Relaxed structures: F-43m AlP(110) on P63/mmc YSF(10-10)

3 cells of AlP(110) on 1 of YSF(10-10), with [1-10] along [1-210]; the film is strained by +4.2% and +1.9% in the plane and −1.3% along its normal. The learned potential PET-MAD placed the film on the substrate, for up to three pairs of terminations. DFT then relaxed up to 6 Å on each side of the interface, with the rest of the substrate held and the rest of the film rigid, and the same atoms of each slab alone.

The interface (30 Al, 24 F, 30 P, 24 S and 24 Y atoms), relaxed in r2SCAN+rVV10:
132
Lattice="4.0266 0 0 0 16.708 0 0 0 53.76" pbc="T T F"
F 2.008 4.375 6.955
S 0.001 1.467 7.511
S 0.004 6.968 7.816
Y 4.019 4.144 7.865
Y 2.014 0.692 9.035
Y 2.016 8.198 9.015
F 2.014 12.564 9.064
F 2.017 3.252 9.215
S 0.004 15.524 9.941
F 0.003 4.552 10.03
S 0 9.873 10.04
Y 4.026 12.713 10.198
Y 2.012 4.185 11.32
S 2.015 6.934 11.358
F 2.017 13.079 11.41
S 2.013 1.499 11.586
F 4.025 4.122 12.391
Y 0.002 8.441 12.431
F 0.002 12.199 12.405
Y 0.001 16.642 12.445
F 2.013 4.177 13.627
S 2.013 9.796 13.627
Y 2.013 12.531 13.627
S 2.013 15.266 13.627
S 0 1.442 14.789
Y 0 4.177 14.789
S 0 6.912 14.789
F 0 12.531 14.789
Y 2.013 0 15.951
F 2.013 4.177 15.951
Y 2.013 8.354 15.951
F 2.013 12.531 15.951
F 0 4.177 17.114
S 0 9.796 17.114
Y 0 12.531 17.114
S 0 15.266 17.114
S 2.013 1.442 18.276
Y 2.013 4.177 18.276
S 2.013 6.912 18.276
F 2.013 12.531 18.276
Y 0 0 19.439
F 0 4.177 19.439
Y 0 8.354 19.439
F 0 12.531 19.439
F 2.013 4.177 20.601
S 2.013 9.796 20.601
Y 2.013 12.531 20.601
S 2.013 15.266 20.601
S 0 1.442 21.763
Y 0 4.177 21.763
S 0 6.912 21.763
F 0 12.531 21.763
Y 2.016 8.346 22.945
F 2.014 12.995 22.911
Y 2.014 0.07 22.972
F 2.016 3.876 22.986
S 0.003 9.884 23.865
F 0.003 4.726 23.981
Y 0 12.67 24.022
S 0.001 15.435 24.173
F 2.017 12.198 25.089
Y 2.017 4.381 25.185
S 2.014 1.594 25.36
S 2.032 7.168 25.446
F 0.004 4.262 26.326
F 4.018 13.396 26.278
Y 0.025 8.846 26.433
F 0.043 11.103 26.524
Y 0.001 0.164 26.56
Y 1.976 12.48 27.203
S 2.013 15.314 27.628
S 2.041 9.654 28.002
P 0.008 1.144 29.349
P 0.02 6.817 29.308
P 0.011 12.258 29.552
Al 2.02 16.535 29.579
Al 2.034 5.711 29.878
Al 2.03 10.889 29.87
Al 0.014 2.52 31.267
P 2.028 3.89 31.349
Al 0.017 8.059 31.38
Al 0.016 13.72 31.403
P 2.028 15.047 31.43
P 2.029 9.371 31.6
P 0.016 1.157 33.273
Al 2.029 5.295 33.324
P 0.016 6.649 33.316
P 0.016 12.27 33.322
Al 2.029 16.489 33.322
Al 2.029 10.925 33.391
Al 0.015 2.537 35.234
P 2.029 3.893 35.235
Al 0.015 8.107 35.234
P 2.029 9.462 35.235
Al 0.015 13.676 35.234
P 2.029 15.032 35.235
P 0.016 1.108 37.142
Al 2.029 5.322 37.141
P 0.016 6.678 37.142
Al 2.029 10.891 37.141
P 0.016 12.247 37.142
Al 2.029 16.46 37.141
Al 0.015 2.537 39.048
P 2.029 3.893 39.049
Al 0.015 8.107 39.048
P 2.029 9.462 39.049
Al 0.015 13.676 39.048
P 2.029 15.032 39.049
P 0.016 1.108 40.956
Al 2.029 5.322 40.954
P 0.016 6.678 40.956
Al 2.029 10.891 40.954
P 0.016 12.247 40.956
Al 2.029 16.46 40.954
Al 0.019 2.551 42.841
Al 0.019 8.12 42.841
Al 0.019 13.69 42.841
P 2.033 3.917 42.872
P 2.033 9.486 42.872
P 2.033 15.056 42.872
P 0.022 1.104 44.765
Al 2.037 5.328 44.834
P 0.022 6.673 44.765
Al 2.037 10.897 44.834
P 0.022 12.243 44.765
Al 2.037 16.466 44.834
Al 0.019 2.939 46.223
Al 0.019 8.508 46.223
Al 0.019 14.078 46.223
P 2.034 4.005 46.796
P 2.034 9.575 46.796
P 2.034 15.144 46.796

The strained slab of F-43m AlP(110) alone (30 Al and 30 P atoms), relaxed in r2SCAN+rVV10:
60
Lattice="4.0266 0 0 0 16.708 0 0 0 30.72" pbc="T T F"
P 0.025 1.288 6.656
P 0.024 6.858 6.66
P 0.025 12.426 6.661
Al 2.037 0.221 7.23
Al 2.035 5.789 7.231
Al 2.036 11.358 7.233
Al 0.026 2.607 8.621
Al 0.026 8.176 8.625
Al 0.027 13.747 8.624
P 2.038 3.952 8.688
P 2.039 9.523 8.692
P 2.039 15.093 8.689
P 0.024 1.196 10.583
Al 2.035 5.395 10.615
P 0.022 6.763 10.585
Al 2.035 10.967 10.617
P 0.023 12.334 10.584
Al 2.036 16.536 10.616
Al 0.019 2.6 12.501
P 2.033 3.956 12.502
Al 0.019 8.169 12.501
P 2.033 9.525 12.502
Al 0.019 13.738 12.501
P 2.033 15.094 12.502
P 0.02 1.171 14.409
Al 2.032 5.384 14.408
P 0.02 6.74 14.409
Al 2.032 10.954 14.408
P 0.02 12.31 14.409
Al 2.032 16.523 14.408
Al 0.019 2.6 16.315
P 2.033 3.956 16.316
Al 0.019 8.169 16.315
P 2.033 9.525 16.316
Al 0.019 13.738 16.315
P 2.033 15.094 16.316
P 0.02 1.171 18.223
Al 2.032 5.384 18.222
P 0.02 6.74 18.223
Al 2.032 10.954 18.222
P 0.02 12.31 18.223
Al 2.032 16.523 18.222
Al 0.022 2.614 20.109
P 2.036 3.98 20.14
Al 0.022 8.183 20.109
P 2.036 9.549 20.14
Al 0.022 13.752 20.109
P 2.036 15.118 20.14
P 0.026 1.167 22.032
P 0.026 6.736 22.032
P 0.026 12.305 22.032
Al 2.041 5.39 22.102
Al 2.041 10.96 22.102
Al 2.041 16.529 22.102
Al 0.022 3.002 23.491
Al 0.022 8.571 23.491
Al 0.022 14.14 23.491
P 2.038 4.068 24.064
P 2.038 9.637 24.064
P 2.038 15.207 24.064
